Relaxed structures from a DFT study of the reaction N-H* + N-AlEt2* → (N)2AlEt* + C2H6 (later ligand exchange; following N-H* + AlEt3 → N-AlEt2* + C2H6; the grafted Al is bonded to one N and one NH2 of the surface) on AlN(10-10), with one NH2 on each top Al and one H on each top N

They can include metastable forms and reference structures, such as a clean host or a free molecule. Learned potentials proposed many of the starting structures, and made any amorphous part.

A slab (Al49C2H39N60), relaxed in r2SCAN+rVV10 with the first 72 atoms held:
150
Lattice="10.556 0 0 -4.6852 8.7729 0 0 0 30" pbc="T T F"
H 1.182 0.505 6
H 3.92 1.971 6
H 6.657 3.428 6
H -1.161 4.895 6
H 1.577 6.352 6
H 4.315 7.818 6
H 2.739 0.37 6.476
H 5.476 1.83 6.475
H 8.215 3.294 6.476
H 0.396 4.754 6.476
H 3.135 6.218 6.476
H 5.872 7.679 6.476
N 1.778 0.233 6.77
N 4.515 1.695 6.77
N 7.253 3.156 6.77
N -0.566 4.62 6.77
N 2.173 6.081 6.771
N 4.91 7.544 6.77
H 8.093 1.277 7.665
H 0.274 2.738 7.665
H 3.012 4.201 7.665
H 5.75 5.662 7.665
H -2.068 7.125 7.665
H 0.67 8.586 7.665
Al 1.391 0.721 8.49
Al 4.128 2.183 8.49
Al 6.866 3.645 8.49
Al -0.952 5.107 8.49
Al 1.786 6.569 8.49
Al 4.524 8.031 8.49
N 8.298 0.921 8.608
N 0.48 2.384 8.607
N 3.218 3.846 8.607
N 5.956 5.308 8.607
N -1.863 6.77 8.607
N 0.875 8.232 8.607
N 3.023 0.95 9.423
N 5.761 2.412 9.423
N -2.057 3.875 9.423
N 0.681 5.337 9.423
N 3.418 6.799 9.423
N -4.4 8.261 9.423
Al 6.633 0.752 9.457
Al 9.371 2.214 9.457
Al 1.553 3.676 9.457
Al 4.29 5.138 9.457
Al 7.028 6.6 9.457
Al -0.79 8.062 9.457
Al 0.003 0.001 11.213
N 6.924 0.212 11.232
Al 2.741 1.463 11.213
N -0.894 1.674 11.232
Al 5.479 2.925 11.213
N 1.844 3.136 11.232
Al -2.339 4.387 11.213
N 4.581 4.598 11.232
Al 0.398 5.849 11.213
N -3.237 6.06 11.232
Al 3.136 7.311 11.213
N -0.499 7.522 11.232
Al 5.278 0.001 12.131
N 1.648 0.214 12.116
Al 8.016 1.463 12.131
N 4.386 1.676 12.116
Al 0.198 2.925 12.131
N 7.124 3.138 12.116
Al 2.936 4.387 12.131
N -0.694 4.6 12.116
Al 5.673 5.849 12.131
N 2.043 6.062 12.116
Al -2.145 7.311 12.131
N 4.781 7.524 12.116
Al 1.374 0.742 13.899
N 8.295 0.94 13.916
Al 4.107 2.199 13.905
N 0.471 2.414 13.934
Al 6.853 3.659 13.908
N 3.204 3.865 13.924
Al -0.959 5.117 13.928
N 5.949 5.324 13.918
Al 1.76 6.58 13.906
N -1.868 6.783 13.915
Al 4.508 8.04 13.897
N 0.859 8.252 13.909
Al 6.638 0.735 14.79
N 3.016 0.951 14.807
Al 9.376 2.184 14.836
N 5.756 2.415 14.803
Al 1.561 3.673 14.843
N -2.057 3.862 14.823
Al 4.303 5.106 14.823
Al 7.045 6.567 14.814
N 3.415 6.779 14.773
Al -0.785 8.033 14.811
N -4.393 8.253 14.779
N 0.683 5.351 14.857
Al 0 0.025 16.543
N 6.877 0.184 16.548
Al 3.133 7.315 16.534
Al 2.717 1.527 16.572
N 9.628 1.652 16.636
Al 5.477 2.951 16.585
N 1.819 3.18 16.647
Al -2.336 4.378 16.609
N 4.564 4.592 16.621
N 7.323 6.026 16.601
N -0.528 7.51 16.599
Al 0.462 5.904 16.676
N 4.838 7.483 17.335
Al 5.228 0.006 17.445
N 1.664 0.213 17.403
N 4.388 1.672 17.413
N 7.156 3.061 17.48
N -0.664 4.6 17.472
Al 5.68 5.819 17.523
Al -2.173 7.289 17.509
Al 7.979 1.32 17.592
Al 0.172 2.892 17.558
Al 2.918 4.446 17.608
N 2.108 6.193 17.63
H 1.453 0.561 18.347
H 4.203 2.069 18.346
H 4.594 7.892 18.256
H 6.947 3.462 18.404
H -0.84 4.901 18.434
N 7.947 0.238 19.089
N 5.861 5.233 19.247
N 0.573 8.173 19.243
N 0.291 2.267 19.278
N 3.144 3.653 19.254
N -2.014 6.828 19.285
Al 2.302 7.365 19.273
H -0.23 7.555 19.436
H 2.463 2.933 19.477
H -0.367 1.551 19.566
H 5.201 4.528 19.56
H -2.495 5.978 19.562
H 5.258 0.151 19.926
H 8.249 0.557 20.005
H 5.998 5.88 20.011
H -2.25 7.519 19.988
H 0.434 2.88 20.07
H 3.228 4.227 20.082
H 3.671 6.043 21.031
C 2.666 6.48 20.999
H 1.97 5.643 21.138
H 3.222 8.289 22.104
C 2.512 7.46 22.173
H 1.511 7.901 22.202
H 2.675 6.985 23.145

A slab (Al49C2H39N60), relaxed in r2SCAN+rVV10 with the first 72 atoms held:
150
Lattice="10.556 0 0 -4.6852 8.7729 0 0 0 30" pbc="T T F"
H 1.182 0.505 6
H 3.92 1.971 6
H 6.657 3.428 6
H -1.161 4.895 6
H 1.577 6.352 6
H 4.315 7.818 6
H 2.739 0.37 6.476
H 5.476 1.83 6.475
H 8.215 3.294 6.476
H 0.396 4.754 6.476
H 3.135 6.218 6.476
H 5.872 7.679 6.476
N 1.778 0.233 6.77
N 4.515 1.695 6.77
N 7.253 3.156 6.77
N -0.566 4.62 6.77
N 2.173 6.081 6.771
N 4.91 7.544 6.77
H 8.093 1.277 7.665
H 0.274 2.738 7.665
H 3.012 4.201 7.665
H 5.75 5.662 7.665
H -2.068 7.125 7.665
H 0.67 8.586 7.665
Al 1.391 0.721 8.49
Al 4.128 2.183 8.49
Al 6.866 3.645 8.49
Al -0.952 5.107 8.49
Al 1.786 6.569 8.49
Al 4.524 8.031 8.49
N 8.298 0.921 8.608
N 0.48 2.384 8.607
N 3.218 3.846 8.607
N 5.956 5.308 8.607
N -1.863 6.77 8.607
N 0.875 8.232 8.607
N 3.023 0.95 9.423
N 5.761 2.412 9.423
N -2.057 3.875 9.423
N 0.681 5.337 9.423
N 3.418 6.799 9.423
N -4.4 8.261 9.423
Al 6.633 0.752 9.457
Al 9.371 2.214 9.457
Al 1.553 3.676 9.457
Al 4.29 5.138 9.457
Al 7.028 6.6 9.457
Al -0.79 8.062 9.457
Al 0.003 0.001 11.213
N 6.924 0.212 11.232
Al 2.741 1.463 11.213
N -0.894 1.674 11.232
Al 5.479 2.925 11.213
N 1.844 3.136 11.232
Al -2.339 4.387 11.213
N 4.581 4.598 11.232
Al 0.398 5.849 11.213
N -3.237 6.06 11.232
Al 3.136 7.311 11.213
N -0.499 7.522 11.232
Al 5.278 0.001 12.131
N 1.648 0.214 12.116
Al 8.016 1.463 12.131
N 4.386 1.676 12.116
Al 0.198 2.925 12.131
N 7.124 3.138 12.116
Al 2.936 4.387 12.131
N -0.694 4.6 12.116
Al 5.673 5.849 12.131
N 2.043 6.062 12.116
Al -2.145 7.311 12.131
N 4.781 7.524 12.116
Al 1.364 0.727 13.908
N 8.302 0.939 13.914
Al 4.105 2.198 13.905
N 0.482 2.404 13.918
Al 6.836 3.659 13.899
N 3.222 3.874 13.923
Al -0.972 5.113 13.898
N 5.947 5.338 13.934
Al 1.77 6.585 13.906
N -1.864 6.789 13.915
Al 4.497 8.031 13.928
N 0.879 8.262 13.908
Al 6.661 0.734 14.81
N 3.007 0.947 14.802
Al -1.16 2.184 14.814
N 5.749 2.41 14.806
Al 1.579 3.651 14.823
N 8.486 3.855 14.779
Al 4.295 5.133 14.843
N 0.683 5.32 14.775
Al -3.499 6.582 14.837
Al -0.773 8.052 14.791
N 6.151 8.245 14.823
N 3.389 6.796 14.858
Al 8.196 4.401 16.542
Al 0.395 5.851 16.537
N -0.447 7.546 16.548
N 6.954 0.23 16.598
Al 2.716 1.477 16.584
N -0.866 1.652 16.6
Al 5.436 2.98 16.57
N 1.86 3.148 16.62
N 4.56 4.645 16.647
N -3.197 6.077 16.635
Al -4.679 8.762 16.61
Al 3.053 7.287 16.679
N -0.692 4.525 17.335
Al 5.302 0.049 17.439
N 4.385 1.672 17.407
N 7.114 3.122 17.401
N 1.694 0.141 17.478
Al 8.051 1.474 17.509
Al 0.221 2.899 17.525
N 4.764 7.496 17.475
Al 2.896 4.434 17.607
Al 5.718 5.851 17.559
N 1.898 6.081 17.634
Al -2.004 7.261 17.592
H 4.157 2.048 18.34
H 6.94 3.492 18.344
H -0.896 4.955 18.256
H 1.477 0.535 18.403
H 4.612 7.808 18.438
N -1.088 6.685 19.09
N 0.61 2.411 19.245
N 3.432 3.792 19.248
N 1.1 8.468 19.237
N 8.341 1.091 19.286
N 6.182 5.397 19.275
Al 0.81 6.584 19.278
H 6.747 0.017 19.428
H 4.406 3.972 19.476
H 7.148 5.54 19.549
H 9.312 1 19.568
H 1.563 2.564 19.558
H 5.165 0.113 19.922
H 7.902 1.677 19.988
H -0.003 2.649 20.013
H -1.521 6.596 20.005
H 2.9 4.035 20.072
H 5.608 5.616 20.078
H 3.535 6.128 20.754
C 1.382 5.852 21.017
H 1.353 4.758 21.07
C 2.75 6.382 21.474
H 2.747 7.472 21.554
H 0.619 6.175 21.74
H 3.061 5.989 22.447

A slab (Al49C2H39N60), relaxed in r2SCAN+rVV10 with the first 72 atoms held:
150
Lattice="10.556 0 0 -4.6852 8.7729 0 0 0 30" pbc="T T F"
H 1.182 0.505 6
H 3.92 1.971 6
H 6.657 3.428 6
H -1.161 4.895 6
H 1.577 6.352 6
H 4.315 7.818 6
H 2.739 0.37 6.476
H 5.476 1.83 6.475
H 8.215 3.294 6.476
H 0.396 4.754 6.476
H 3.135 6.218 6.476
H 5.872 7.679 6.476
N 1.778 0.233 6.77
N 4.515 1.695 6.77
N 7.253 3.156 6.77
N -0.566 4.62 6.77
N 2.173 6.081 6.771
N 4.91 7.544 6.77
H 8.093 1.277 7.665
H 0.274 2.738 7.665
H 3.012 4.201 7.665
H 5.75 5.662 7.665
H -2.068 7.125 7.665
H 0.67 8.586 7.665
Al 1.391 0.721 8.49
Al 4.128 2.183 8.49
Al 6.866 3.645 8.49
Al -0.952 5.107 8.49
Al 1.786 6.569 8.49
Al 4.524 8.031 8.49
N 8.298 0.921 8.608
N 0.48 2.384 8.607
N 3.218 3.846 8.607
N 5.956 5.308 8.607
N -1.863 6.77 8.607
N 0.875 8.232 8.607
N 3.023 0.95 9.423
N 5.761 2.412 9.423
N -2.057 3.875 9.423
N 0.681 5.337 9.423
N 3.418 6.799 9.423
N -4.4 8.261 9.423
Al 6.633 0.752 9.457
Al 9.371 2.214 9.457
Al 1.553 3.676 9.457
Al 4.29 5.138 9.457
Al 7.028 6.6 9.457
Al -0.79 8.062 9.457
Al 0.003 0.001 11.213
N 6.924 0.212 11.232
Al 2.741 1.463 11.213
N -0.894 1.674 11.232
Al 5.479 2.925 11.213
N 1.844 3.136 11.232
Al -2.339 4.387 11.213
N 4.581 4.598 11.232
Al 0.398 5.849 11.213
N -3.237 6.06 11.232
Al 3.136 7.311 11.213
N -0.499 7.522 11.232
Al 5.278 0.001 12.131
N 1.648 0.214 12.116
Al 8.016 1.463 12.131
N 4.386 1.676 12.116
Al 0.198 2.925 12.131
N 7.124 3.138 12.116
Al 2.936 4.387 12.131
N -0.694 4.6 12.116
Al 5.673 5.849 12.131
N 2.043 6.062 12.116
Al -2.145 7.311 12.131
N 4.781 7.524 12.116
Al 1.368 0.732 13.904
N 8.298 0.943 13.916
Al 4.108 2.194 13.904
N 0.477 2.409 13.92
Al 6.846 3.658 13.903
N 3.215 3.868 13.92
Al -0.969 5.119 13.911
N 5.951 5.331 13.919
Al 1.764 6.58 13.908
N -1.866 6.791 13.918
Al 4.498 8.038 13.911
N 0.871 8.254 13.915
Al 6.652 0.73 14.813
N 3.015 0.942 14.801
Al -1.168 2.193 14.821
N 5.756 2.406 14.799
Al 1.57 3.658 14.821
N -2.064 3.867 14.803
Al 4.305 5.12 14.821
N 0.678 5.333 14.821
Al -3.511 6.579 14.82
N 3.402 6.787 14.82
Al -0.773 8.039 14.818
N -4.407 8.252 14.8
Al 10.535 0.019 16.573
N 6.931 0.209 16.591
Al 2.727 1.488 16.573
N -0.886 1.684 16.613
Al 5.464 2.948 16.573
N 1.849 3.148 16.612
Al 8.203 4.402 16.577
N 4.588 4.611 16.608
Al 0.406 5.872 16.607
N -3.228 6.061 16.611
Al 3.101 7.309 16.611
N -0.49 7.524 16.604
N 1.648 0.197 17.416
N 4.395 1.654 17.414
N 7.134 3.104 17.427
N -0.693 4.581 17.433
N 4.787 7.491 17.422
Al 5.295 0.003 17.521
Al 8.034 1.426 17.539
Al 0.217 2.919 17.542
Al 2.955 4.377 17.541
Al 5.697 5.84 17.542
Al -2.127 7.3 17.532
N 2.033 6.049 17.58
H 4.175 2.044 18.343
H 4.592 7.924 18.341
H 1.445 0.516 18.37
H 6.925 3.433 18.376
H -0.914 4.946 18.37
N 8.437 0.86 19.224
N 3.436 3.812 19.207
N 0.965 8.225 19.212
N 0.567 2.497 19.284
N 6.055 5.335 19.269
Al 1.705 6.613 19.334
N -1.786 6.825 19.272
H 4.391 4.01 19.494
H 1.529 2.462 19.596
H 7.019 5.367 19.577
H -0.961 7.303 19.626
H 9.275 1.194 19.684
H 7.713 0.652 19.895
H 0.005 2.841 20.05
H 2.849 3.868 20.021
H 5.482 5.651 20.04
H -2.519 6.947 19.959
H 0.722 8.764 20.031
C 1.606 6.015 21.207
H 0.511 5.966 21.321
H 1.871 3.896 21.665
H 1.868 6.966 21.695
H 3.326 4.859 21.907
C 2.238 4.872 21.992
H 1.999 4.944 23.057
